Relaxed structures from a DFT study of interstitial C near the interface of SiO2 on the polar faces of 4H-SiC

They can include metastable forms and reference structures, such as a clean host or a free molecule. Learned potentials proposed many of the starting structures, and made any amorphous part.

A periodic cell (C92H8O63Si120, charge -1, net moment 1 μB), relaxed in r2SCAN:
283
Lattice="11.0972 0 0 -0.4268 11.089 0 -0.8096 0.6209 25.9901" pbc="T T T"
C 4.062 4.64 0.498
C 4.935 1.64 0.639
C 3.173 7.63 0.628
C 7.965 1.048 0.737
C 0.976 5.303 0.731
C 6.164 6.865 0.697
C 8.282 9.03 0.702
C 10.855 0.108 0.767
C 1.891 2.385 0.754
C 10.014 3.058 0.785
C 7.033 3.894 0.776
C 9.184 6.068 0.815
C 0.185 8.29 0.803
C 5.307 9.818 0.78
C 2.321 10.564 0.756
Si 3.63 2.902 1.232
Si 2.761 5.856 1.175
Si 6.594 2.18 1.349
Si 5.736 5.132 1.298
Si 4.882 8.086 1.337
Si 1.897 8.821 1.342
Si 7.037 10.323 1.276
Si 1.46 0.666 1.383
Si 0.608 3.575 1.387
Si 8.737 4.319 1.389
Si -0.225 6.586 1.438
Si 7.856 7.324 1.355
Si 9.986 9.499 1.383
Si 4.037 11.048 1.359
Si 9.642 1.366 1.498
C 2.751 5.839 3.125
C 6.591 2.147 3.232
C 3.617 2.896 3.162
C 5.727 5.109 3.195
C 7.874 7.315 3.235
C 4.877 8.071 3.216
C 1.904 8.801 3.229
C 7.034 10.306 3.191
C 4.035 11.036 3.237
C 1.469 0.663 3.261
C 9.599 1.386 3.331
C 0.617 3.606 3.261
C 8.734 4.351 3.261
C -0.224 6.57 3.287
C 9.999 9.519 3.263
Si 5.307 3.381 3.836
Si 2.335 4.121 3.821
Si 4.446 6.338 3.817
Si 1.495 7.064 3.85
Si 6.588 8.568 3.834
Si 6.172 0.422 3.858
Si 3.182 1.173 3.856
Si 0.208 1.89 3.912
Si 8.294 2.624 3.89
Si 10.445 4.838 3.889
Si 7.435 5.588 3.854
Si 9.58 7.799 3.887
Si 3.606 9.304 3.862
Si 0.62 10.021 3.879
Si 8.721 10.749 3.896
C 5.306 3.365 5.742
C 2.338 4.109 5.735
C 7.436 5.582 5.746
C 4.448 6.329 5.726
C 1.488 7.06 5.746
C 6.585 8.55 5.736
C 6.163 0.403 5.753
C 3.179 1.157 5.761
C 0.195 1.882 5.793
C 8.291 2.618 5.771
C 10.437 4.835 5.77
C 9.579 7.794 5.771
C 3.601 9.29 5.758
C 0.616 10.016 5.775
C 8.718 10.741 5.779
Si 1.477 0.655 6.404
Si 9.573 1.382 6.386
Si 6.58 2.125 6.378
Si 3.607 2.878 6.386
Si 0.635 3.614 6.381
Si 8.721 4.347 6.372
Si 5.724 5.096 6.358
Si 2.756 5.83 6.379
Si -0.221 6.565 6.37
Si 7.859 7.314 6.362
Si 4.878 8.054 6.368
Si 1.902 8.786 6.388
Si 10.005 9.519 6.397
Si 7.008 10.266 6.394
Si 4.03 11.012 6.39
C 5.72 5.102 8.245
C -0.218 6.574 8.249
C 7.856 7.323 8.241
C 1.473 0.661 8.298
C 9.57 1.382 8.263
C 6.574 2.118 8.266
C 3.608 2.877 8.291
C 0.638 3.616 8.262
C 8.725 4.346 8.253
C 2.754 5.832 8.28
C 4.878 8.056 8.265
C 1.901 8.789 8.282
C 10.005 9.528 8.285
C 7.008 10.271 8.289
C 4.028 11.014 8.291
Si 6.986 3.849 8.841
Si 9.157 6.103 8.827
Si 7.868 0.91 8.919
Si 4.876 1.644 8.946
Si 1.905 2.392 8.93
Si 10.033 3.097 8.856
Si 4.028 4.6 8.92
Si 1.047 5.336 8.907
Si 6.155 6.822 8.885
Si 3.179 7.557 8.914
Si 0.192 8.294 8.902
Si 8.29 9.039 8.903
Si 5.301 9.777 8.92
Si 2.326 10.515 8.92
Si -0.67 11.259 8.913
C 10.043 3.086 10.721
C 6.977 3.843 10.696
C 9.155 6.108 10.677
C 7.871 0.918 10.837
C 1.904 2.402 10.841
C 4.03 4.603 10.831
C 1.045 5.332 10.817
C 6.154 6.822 10.782
C 3.178 7.561 10.821
C 0.186 8.29 10.795
C 8.288 9.042 10.799
C 5.298 9.778 10.827
C 2.321 10.519 10.814
C -0.674 11.267 10.809
C 4.874 1.644 10.88
Si 8.725 4.345 11.113
Si 1.466 0.669 11.424
Si 5.762 5.086 11.397
Si -0.263 6.55 11.392
Si 7.872 7.29 11.375
Si 1.887 8.794 11.427
Si 10.007 9.536 11.402
Si 7.008 10.272 11.441
Si 9.582 1.415 11.469
Si 6.597 2.161 11.464
Si 3.596 2.895 11.514
Si 0.595 3.612 11.463
Si 2.753 5.836 11.455
Si 4.884 8.05 11.454
Si 4.015 10.993 11.49
C 8.728 4.322 12.839
C 1.469 0.667 13.281
C 5.804 5.074 13.282
C -0.29 6.517 13.289
C 7.886 7.257 13.261
C 1.865 8.789 13.309
C 10.01 9.545 13.278
C 6.999 10.264 13.333
C 6.61 2.171 13.404
C 0.553 3.615 13.416
C 2.766 5.848 13.363
C 4.89 8.039 13.391
C 4.014 10.973 13.422
C 9.574 1.431 13.464
C 3.575 2.914 13.492
Si 7.626 5.43 13.805
Si 9.585 7.791 13.814
Si 8.35 2.866 13.908
Si 10.188 4.783 13.861
Si 4.532 6.288 13.921
Si 1.407 7.062 13.902
Si 6.627 8.498 13.924
Si 0.61 10.041 13.911
Si 8.708 10.746 13.94
Si 6.162 0.423 13.984
Si 3.151 1.137 13.989
Si 0.222 1.866 14.017
Si 5.343 3.411 13.988
Si 3.545 9.209 14.038
Si 2.229 4.188 14.052
C 8.713 4.41 15.163
H 1.245 7.131 15.351
O 9.503 7.862 15.447
O 6.077 0.458 15.611
O 2.952 1.007 15.62
O 5.534 3.649 15.626
O 4.746 6.165 15.559
O 6.904 8.467 15.565
O 0.668 10.214 15.562
O 8.652 10.404 15.564
O 0.455 1.688 15.665
O 1.966 4.497 15.668
O 3.328 8.938 15.665
Si 8.403 8.869 16.08
H 8.699 4.466 16.249
Si 1.508 0.558 16.26
Si 5.165 4.937 16.54
Si 2.383 5.14 17.1
O 2.448 6.759 17.124
Si 3.099 8.249 17.126
Si 6.241 0.776 17.171
O 7.504 1.776 17.353
O 3.854 4.548 17.409
O 8.649 8.738 17.63
C 9.852 11.146 17.643
O 6.198 5.378 17.703
O 4.92 1.514 17.778
O 4.568 8.19 17.792
O 1.766 0.44 17.867
H 9.919 2.252 17.934
O 6.082 10.43 17.896
O 2.146 9.114 18.118
O 1.483 4.602 18.336
Si 8.554 2.38 18.424
O 9.055 10.999 18.427
O 8.43 3.976 18.585
Si 5.561 9.098 18.668
O 8.936 6.522 18.89
Si 8.336 8.006 19.009
Si 1.554 10.347 18.982
Si 4.55 2.267 19.172
O 6.736 8.11 19.165
O 2.976 2.627 19.316
Si 5.784 5.131 19.295
O 5.453 3.557 19.45
Si 1.865 3.741 19.667
Si 8.555 5.164 19.659
H 4.681 5.986 19.72
O 0.147 10.019 19.704
O 8.209 1.651 19.839
O 4.812 9.598 19.99
O 0.48 3.07 20.202
O 2.524 10.733 20.233
O 4.989 1.219 20.317
O 7.068 5.392 20.262
O 9.035 8.72 20.257
Si 4.079 10.824 20.711
O 9.668 4.847 20.77
Si -0.976 9.749 20.842
O 2.426 4.692 20.881
Si 8.699 1.232 21.319
O 9.301 11.066 21.299
Si -0.528 3.639 21.362
O 9.578 2.484 21.846
O 1.041 6.74 21.751
O -0.255 9.052 22.108
O 7.373 0.958 22.223
Si 1.665 5.301 22.185
O 4.558 10.703 22.247
O 0.431 4.269 22.52
Si 0.186 7.661 22.779
Si 5.651 11.563 23.1
O 9.961 6.809 23.207
O 2.555 5.572 23.501
O 5.238 1.615 23.836
O 8.85 4.463 24.093
O 1.141 7.931 24.057
O 4.07 3.713 24.202
O 9.782 2.039 24.348
O 5.095 5.995 24.31
O 3.938 8.182 24.269
O 6.673 8.268 24.27
O 2.393 10.119 24.327
O 8.715 10.384 24.327
O 6.179 10.682 24.327
O 0.006 11.24 24.332
O 2.631 1.579 24.352
Si 9.591 5.884 24.48
Si 3.684 5.195 24.614
Si 4.071 2.222 24.754
Si 5.327 7.52 24.826
Si 2.447 8.568 24.778
Si 7.325 9.68 24.847
Si 1.506 11.321 24.909
Si 9.643 11.627 24.903
Si 8.804 3.132 25.058
O 7.448 2.157 25.322
O -0.09 5.68 25.285
O 8.54 6.767 25.351
H 0.997 3.017 25.649
H 6.259 4.502 25.672
H -0.648 8.865 25.698
H 4.463 10.45 25.678

A periodic cell (C92H8O63Si120, charge +1, net moment 1 μB), relaxed in r2SCAN:
283
Lattice="11.0972 0 0 -0.4268 11.089 0 -0.8096 0.6209 25.9901" pbc="T T T"
C 4.06 4.633 0.513
C 3.171 7.621 0.635
C 7.959 1.035 0.741
C 4.926 1.633 0.656
C 0.972 5.297 0.733
C 6.159 6.858 0.706
C 8.278 9.019 0.713
C 10.848 0.106 0.767
C 1.884 2.378 0.764
C 10.014 3.046 0.786
C 7.033 3.884 0.782
C 9.182 6.059 0.824
C 0.182 8.283 0.808
C 5.302 9.811 0.793
C 2.315 10.554 0.762
Si 3.622 2.896 1.246
Si 2.753 5.849 1.18
Si 5.74 5.125 1.303
Si 4.878 8.08 1.343
Si 1.894 8.812 1.35
Si 7.032 10.315 1.28
Si 1.458 0.657 1.385
Si 6.595 2.17 1.354
Si 0.605 3.574 1.39
Si 8.736 4.311 1.399
Si -0.226 6.579 1.443
Si 7.854 7.313 1.364
Si 9.984 9.493 1.387
Si 4.031 11.037 1.369
Si 9.63 1.36 1.501
C 2.75 5.837 3.134
C 6.595 2.145 3.24
C 3.619 2.894 3.17
C 5.73 5.105 3.202
C 7.876 7.311 3.243
C 4.879 8.064 3.225
C 1.905 8.798 3.236
C 7.035 10.305 3.2
C 4.035 11.03 3.246
C 1.467 0.663 3.263
C 9.602 1.383 3.335
C 0.617 3.604 3.268
C 8.736 4.348 3.271
C -0.223 6.564 3.295
C 10 9.515 3.266
Si 5.311 3.38 3.849
Si 2.338 4.119 3.83
Si 4.45 6.333 3.832
Si 6.593 8.563 3.845
Si 6.171 0.424 3.867
Si 3.184 1.172 3.86
Si 0.21 1.89 3.927
Si 8.299 2.626 3.9
Si 10.444 4.837 3.902
Si 7.439 5.587 3.865
Si 1.495 7.065 3.858
Si 9.582 7.797 3.896
Si 3.607 9.3 3.87
Si 0.62 10.02 3.884
Si 8.728 10.747 3.907
C 2.34 4.116 5.744
C 4.456 6.333 5.737
C 6.594 8.557 5.746
C 6.172 0.414 5.761
C 3.185 1.165 5.761
C 0.202 1.891 5.803
C 8.299 2.626 5.783
C 5.315 3.373 5.75
C 10.442 4.842 5.783
C 7.444 5.588 5.758
C 1.491 7.065 5.755
C 9.586 7.8 5.779
C 3.608 9.297 5.764
C 0.624 10.023 5.776
C 8.729 10.752 5.79
Si 1.484 0.66 6.405
Si 9.583 1.394 6.404
Si 6.588 2.135 6.39
Si 3.614 2.883 6.388
Si 0.635 3.62 6.399
Si 8.729 4.354 6.391
Si 5.734 5.1 6.373
Si 2.761 5.836 6.385
Si -0.219 6.57 6.386
Si 7.87 7.318 6.376
Si 4.886 8.059 6.372
Si 1.907 8.79 6.393
Si 10.015 9.525 6.403
Si 7.018 10.274 6.398
Si 4.039 11.021 6.392
C 1.485 0.661 8.293
C 9.584 1.395 8.285
C 6.588 2.129 8.28
C 3.616 2.875 8.286
C 0.636 3.618 8.286
C 8.732 4.353 8.272
C 5.733 5.1 8.262
C 2.757 5.835 8.281
C -0.219 6.572 8.268
C 7.871 7.323 8.258
C 4.887 8.059 8.265
C 1.907 8.788 8.285
C 10.02 9.529 8.286
C 7.018 10.278 8.288
C 4.039 11.017 8.29
Si 7.878 0.914 8.924
Si 4.891 1.647 8.945
Si 1.915 2.389 8.925
Si 10.025 3.116 8.901
Si 7.01 3.856 8.877
Si 4.028 4.599 8.91
Si 1.052 5.34 8.921
Si 9.161 6.094 8.867
Si 6.163 6.828 8.887
Si 3.189 7.558 8.914
Si 0.199 8.289 8.913
Si 8.304 9.047 8.898
Si 5.313 9.778 8.917
Si 2.337 10.513 8.915
Si -0.655 11.258 8.911
C 7.002 3.853 10.749
C 9.155 6.099 10.737
C 7.888 0.919 10.834
C 1.919 2.39 10.828
C 10.026 3.116 10.793
C 4.022 4.598 10.808
C 1.05 5.332 10.83
C 6.16 6.831 10.778
C 3.192 7.558 10.821
C 0.196 8.275 10.813
C 8.306 9.057 10.785
C 5.316 9.778 10.821
C 2.338 10.508 10.805
C -0.651 11.26 10.801
C 4.897 1.645 10.883
Si 8.712 4.371 11.29
Si 1.488 0.657 11.408
Si 5.741 5.095 11.367
Si 2.758 5.836 11.449
Si -0.255 6.538 11.436
Si 7.875 7.324 11.366
Si 1.902 8.786 11.426
Si 10.023 9.531 11.403
Si 7.025 10.278 11.431
Si 9.604 1.402 11.456
Si 6.626 2.157 11.479
Si 3.61 2.892 11.496
Si 0.626 3.604 11.459
Si 4.897 8.058 11.453
Si 4.032 10.987 11.474
C 8.683 4.389 13.088
C 5.735 5.094 13.223
C 7.878 7.344 13.235
C 1.511 0.645 13.267
C 1.885 8.779 13.306
C 10.031 9.527 13.283
C 7.023 10.287 13.322
C 9.633 1.398 13.401
C 6.662 2.166 13.436
C 0.618 3.582 13.377
C 2.764 5.851 13.358
C -0.283 6.489 13.362
C 4.906 8.055 13.397
C 4.037 10.966 13.396
C 3.613 2.908 13.468
Si 7.454 5.604 13.774
Si 3.194 1.132 13.949
Si 10.295 4.697 13.946
Si 4.51 6.306 13.906
Si 1.421 7.062 13.918
Si 9.585 7.786 13.856
Si 6.636 8.552 13.941
Si 0.634 10.023 13.899
Si 8.744 10.748 13.913
Si 6.176 0.42 13.956
Si 0.273 1.837 13.986
Si 8.458 2.775 13.975
Si 5.376 3.417 13.961
Si 2.273 4.174 14.031
Si 3.559 9.21 14.035
C 9.413 3.734 15.426
H 1.288 7.15 15.367
O 4.745 6.174 15.543
O 9.488 7.91 15.493
O 6.056 0.392 15.586
O 3.03 0.996 15.589
O 0.502 1.635 15.648
O 5.571 3.652 15.598
O 6.937 8.567 15.586
O 0.706 10.194 15.555
O 8.71 10.499 15.557
O 2.014 4.462 15.656
O 3.35 8.941 15.669
H 8.713 4.41 15.925
Si 8.436 8.983 16.11
Si 1.602 0.533 16.209
H 10.019 3.228 16.176
Si 5.204 4.947 16.499
Si 6.103 0.681 17.139
Si 2.424 5.117 17.085
O 2.45 6.734 17.117
Si 3.09 8.227 17.115
O 7.309 1.791 17.364
O 3.911 4.56 17.407
O 6.28 5.329 17.652
O 8.696 8.973 17.688
O 4.784 1.388 17.751
O 4.546 8.148 17.812
O 9.878 11.417 17.76
O 1.312 11.51 17.828
O 6.054 10.393 17.901
C 9.741 1.264 17.964
O 2.117 9.09 18.093
O 1.518 4.561 18.312
Si 8.215 2.321 18.542
O 8.695 3.823 18.568
O 8.948 6.52 18.733
Si 5.557 9.042 18.674
Si 8.377 8.027 18.949
Si 1.534 10.327 18.951
Si 4.556 2.193 19.149
O 6.771 8.065 19.097
Si 5.863 5.018 19.224
O 3.026 2.643 19.349
O 5.616 3.405 19.293
Si 8.678 5.159 19.552
Si 1.886 3.736 19.665
H 4.752 5.806 19.74
O 0.102 10.06 19.666
O 8.046 1.484 19.875
O 4.845 9.539 20.018
O 7.184 5.247 20.148
O 0.499 3.027 20.167
O 2.531 10.693 20.191
O 5.013 1.159 20.294
O 9.062 8.647 20.256
O 9.786 4.898 20.675
Si 4.079 10.77 20.707
Si -0.976 9.717 20.828
O 2.415 4.691 20.881
Si -0.51 3.633 21.312
O 9.267 11.037 21.257
Si 8.659 1.182 21.377
O 9.514 2.509 21.719
O 1.031 6.723 21.763
O -0.24 9.048 22.093
Si 1.653 5.286 22.195
O 7.36 0.937 22.293
O 4.535 10.682 22.252
O 0.424 4.229 22.5
Si 0.183 7.654 22.786
Si 5.612 11.526 23.137
O 9.954 6.807 23.213
O 2.536 5.545 23.516
O 5.211 1.586 23.861
O 8.847 4.452 24.094
O 1.137 7.929 24.062
O 4.07 3.702 24.218
O 9.759 2.021 24.307
O 5.082 5.985 24.318
O 3.937 8.177 24.274
O 6.676 8.245 24.279
O 2.39 10.116 24.337
O 8.698 10.377 24.327
O -0.006 11.227 24.335
O 2.61 1.579 24.37
O 6.148 10.645 24.355
Si 9.585 5.877 24.485
Si 3.676 5.183 24.624
Si 4.052 2.214 24.773
Si 5.323 7.509 24.831
Si 2.446 8.563 24.782
Si 7.318 9.659 24.858
Si 1.494 11.312 24.914
Si 9.63 11.619 24.9
Si 8.802 3.117 25.053
O 7.45 2.132 25.329
O -0.093 5.673 25.288
O 8.533 6.751 25.361
H 0.995 3.012 25.659
H 6.257 4.495 25.677
H -0.648 8.857 25.703
H 4.456 10.439 25.692

A periodic cell (C92H8O63Si120, charge +2), relaxed in HSE06:
283
Lattice="11.0972 0 0 -0.4268 11.089 0 -0.8096 0.6209 25.9901" pbc="T T T"
C 4.058 4.633 0.528
C 4.928 1.634 0.676
C 0.969 5.297 0.745
C 6.156 6.86 0.726
C 3.168 7.622 0.652
C 8.276 9.024 0.733
C 10.848 0.11 0.792
C 7.962 1.042 0.755
C 1.885 2.379 0.786
C 10.014 3.048 0.813
C 7.032 3.887 0.802
C 9.182 6.061 0.833
C 0.181 8.285 0.83
C 5.303 9.814 0.811
C 2.315 10.556 0.784
Si 2.751 5.849 1.194
Si 3.624 2.897 1.26
Si 5.737 5.126 1.315
Si 7.033 10.322 1.296
Si 1.458 0.659 1.404
Si 6.596 2.173 1.372
Si 0.606 3.576 1.409
Si 8.736 4.314 1.416
Si 7.854 7.315 1.375
Si 4.876 8.082 1.357
Si 1.894 8.814 1.366
Si 9.982 9.495 1.404
Si 4.032 11.04 1.385
Si 9.63 1.362 1.523
Si -0.227 6.58 1.459
C 2.751 5.838 3.146
C 3.62 2.895 3.185
C 5.729 5.106 3.216
C 4.879 8.066 3.24
C 7.036 10.308 3.215
C 1.468 0.664 3.282
C 6.595 2.147 3.258
C 0.618 3.605 3.286
C 8.736 4.351 3.288
C -0.222 6.566 3.312
C 7.877 7.313 3.257
C 1.906 8.8 3.252
C 10 9.517 3.283
C 4.035 11.032 3.262
C 9.602 1.384 3.357
Si 2.34 4.121 3.838
Si 4.449 6.335 3.837
Si 6.594 8.566 3.85
Si 6.172 0.425 3.875
Si 3.185 1.174 3.868
Si 0.211 1.891 3.938
Si 8.299 2.628 3.909
Si 5.311 3.382 3.857
Si 10.445 4.838 3.91
Si 7.438 5.588 3.871
Si 1.497 7.067 3.865
Si 9.582 7.798 3.903
Si 3.607 9.302 3.877
Si 0.62 10.021 3.893
Si 8.728 10.748 3.916
C 4.456 6.334 5.744
C 6.173 0.414 5.77
C 3.186 1.166 5.77
C 0.203 1.892 5.814
C 8.3 2.627 5.793
C 5.315 3.374 5.759
C 2.341 4.117 5.753
C 10.444 4.843 5.793
C 7.445 5.589 5.767
C 1.493 7.067 5.763
C 9.588 7.801 5.787
C 6.595 8.559 5.752
C 3.609 9.299 5.772
C 0.625 10.024 5.786
C 8.729 10.753 5.8
Si 1.486 0.661 6.406
Si 9.584 1.395 6.402
Si 6.588 2.135 6.388
Si 3.615 2.884 6.388
Si 0.638 3.62 6.398
Si 8.73 4.355 6.387
Si 5.733 5.101 6.368
Si 2.762 5.837 6.384
Si -0.216 6.572 6.382
Si 7.871 7.32 6.371
Si 4.886 8.062 6.369
Si 1.909 8.792 6.392
Si 10.017 9.526 6.402
Si 7.018 10.274 6.397
Si 4.039 11.022 6.392
C 1.487 0.661 8.297
C 9.585 1.395 8.287
C 6.588 2.128 8.281
C 3.618 2.875 8.289
C 0.639 3.618 8.289
C 8.734 4.353 8.275
C 5.733 5.1 8.264
C 2.758 5.836 8.283
C -0.214 6.573 8.268
C 7.872 7.325 8.259
C 4.887 8.061 8.265
C 1.909 8.789 8.287
C 10.022 9.53 8.29
C 7.019 10.279 8.291
C 4.04 11.018 8.293
Si 9.167 6.096 8.848
Si 7.88 0.914 8.917
Si 4.891 1.647 8.941
Si 1.917 2.388 8.92
Si 10.03 3.114 8.888
Si 7.01 3.853 8.858
Si 4.026 4.598 8.898
Si 1.055 5.34 8.913
Si 6.162 6.831 8.868
Si 3.19 7.56 8.907
Si 0.203 8.29 8.905
Si 8.306 9.051 8.885
Si 5.313 9.78 8.911
Si 2.339 10.514 8.911
Si -0.652 11.259 8.905
C 7.003 3.85 10.737
C 9.161 6.1 10.724
C 7.89 0.919 10.83
C 1.922 2.39 10.825
C 10.032 3.111 10.789
C 4.017 4.596 10.806
C 1.053 5.331 10.825
C 6.162 6.833 10.768
C 3.194 7.558 10.816
C 0.199 8.275 10.807
C 8.309 9.065 10.783
C 5.317 9.779 10.817
C 2.341 10.509 10.802
C -0.649 11.261 10.797
C 4.898 1.646 10.882
Si 8.723 4.362 11.233
Si 5.73 5.091 11.309
Si 7.882 7.337 11.307
Si 1.491 0.657 11.399
Si 9.605 1.395 11.448
Si 0.633 3.604 11.448
Si 2.757 5.841 11.441
Si -0.245 6.542 11.418
Si 4.893 8.064 11.441
Si 1.905 8.789 11.416
Si 10.032 9.533 11.391
Si 7.021 10.283 11.421
Si 6.625 2.15 11.466
Si 3.611 2.887 11.493
Si 4.032 10.988 11.469
C 8.687 4.388 13.067
C 5.739 5.096 13.211
C 7.881 7.339 13.23
C 1.511 0.648 13.257
C 2.772 5.852 13.349
C -0.276 6.486 13.343
C 1.887 8.78 13.295
C 10.033 9.524 13.27
C 7.024 10.285 13.313
C 9.632 1.397 13.393
C 6.669 2.165 13.422
C 0.618 3.581 13.365
Si 7.449 5.609 13.42
C 4.905 8.059 13.383
C 4.037 10.968 13.393
C 3.619 2.914 13.468
Si 9.609 7.786 13.841
Si 3.191 1.132 13.946
Si 10.313 4.708 13.922
Si 4.506 6.323 13.899
Si 1.429 7.065 13.906
Si 6.623 8.561 13.93
Si 0.638 10.028 13.887
Si 8.745 10.74 13.905
Si 6.175 0.418 13.954
Si 0.274 1.835 13.98
Si 8.452 2.761 13.954
Si 5.384 3.405 13.955
Si 2.272 4.178 14.026
Si 3.554 9.214 14.033
C 9.384 3.774 15.374
H 1.284 7.146 15.355
O 4.788 6.172 15.518
O 9.479 7.883 15.468
O 0.702 10.199 15.535
O 8.714 10.475 15.541
O 6.07 0.41 15.579
O 3.016 1 15.579
O 0.493 1.636 15.636
O 5.627 3.688 15.57
O 1.988 4.476 15.639
O 6.949 8.542 15.559
O 3.349 8.931 15.658
H 8.666 4.463 15.838
Si 8.441 8.964 16.097
Si 1.592 0.532 16.203
H 9.964 3.294 16.159
Si 5.195 4.946 16.496
Si 6.105 0.678 17.14
Si 2.409 5.12 17.071
O 2.46 6.733 17.085
Si 3.083 8.232 17.113
O 7.317 1.774 17.378
O 3.894 4.542 17.359
O 6.264 5.332 17.645
O 4.786 1.386 17.74
O 8.696 8.937 17.667
O 4.532 8.162 17.818
O 9.864 11.42 17.768
O 1.303 11.494 17.816
O 6.046 10.382 17.882
C 9.73 1.255 17.996
O 2.094 9.081 18.077
O 1.521 4.575 18.307
Si 8.19 2.32 18.572
O 8.676 3.818 18.564
O 8.939 6.505 18.74
Si 5.555 9.044 18.679
Si 8.374 8.014 18.946
Si 1.527 10.317 18.95
Si 4.552 2.191 19.138
O 6.77 8.066 19.084
Si 5.858 5.007 19.221
O 3.03 2.662 19.328
O 5.625 3.393 19.262
Si 8.671 5.146 19.561
Si 1.89 3.748 19.662
H 4.734 5.781 19.729
O 0.104 10.059 19.675
O 8.039 1.489 19.901
O 4.862 9.551 20.024
O 7.173 5.24 20.144
O 0.506 3.037 20.153
O 9.066 8.644 20.238
O 2.541 10.678 20.171
O 4.998 1.162 20.284
O 9.771 4.868 20.68
Si 4.08 10.773 20.708
Si -0.977 9.705 20.833
O 2.421 4.699 20.874
Si -0.499 3.618 21.312
O 9.253 11.015 21.256
Si 8.663 1.171 21.396
O 9.546 2.48 21.725
O 1.035 6.713 21.777
O -0.249 9.024 22.091
Si 1.663 5.279 22.198
O 4.537 10.699 22.249
O 7.364 0.938 22.309
O 0.439 4.217 22.489
Si 0.187 7.643 22.8
Si 5.613 11.529 23.148
O 9.965 6.794 23.239
O 2.544 5.526 23.52
O 5.213 1.583 23.878
O 8.847 4.451 24.129
O 1.145 7.93 24.067
O 4.084 3.701 24.242
O 9.748 2.02 24.334
O 5.078 5.99 24.339
O 3.935 8.182 24.297
O 6.676 8.245 24.31
O 2.615 1.58 24.395
O 2.382 10.118 24.36
O 8.697 10.38 24.359
O 6.147 10.641 24.359
O -0.008 11.239 24.363
Si 9.587 5.874 24.512
Si 3.679 5.18 24.637
Si 4.056 2.213 24.79
Si 2.444 8.566 24.798
Si 5.319 7.512 24.851
Si 7.315 9.663 24.877
Si 1.493 11.318 24.935
Si 9.628 11.623 24.926
Si 8.8 3.116 25.083
O -0.097 5.675 25.322
O 7.451 2.135 25.369
O 8.541 6.749 25.389
H 0.996 3.009 25.682
H 6.256 4.497 25.698
H -0.649 8.862 25.726
H 4.46 10.442 25.71
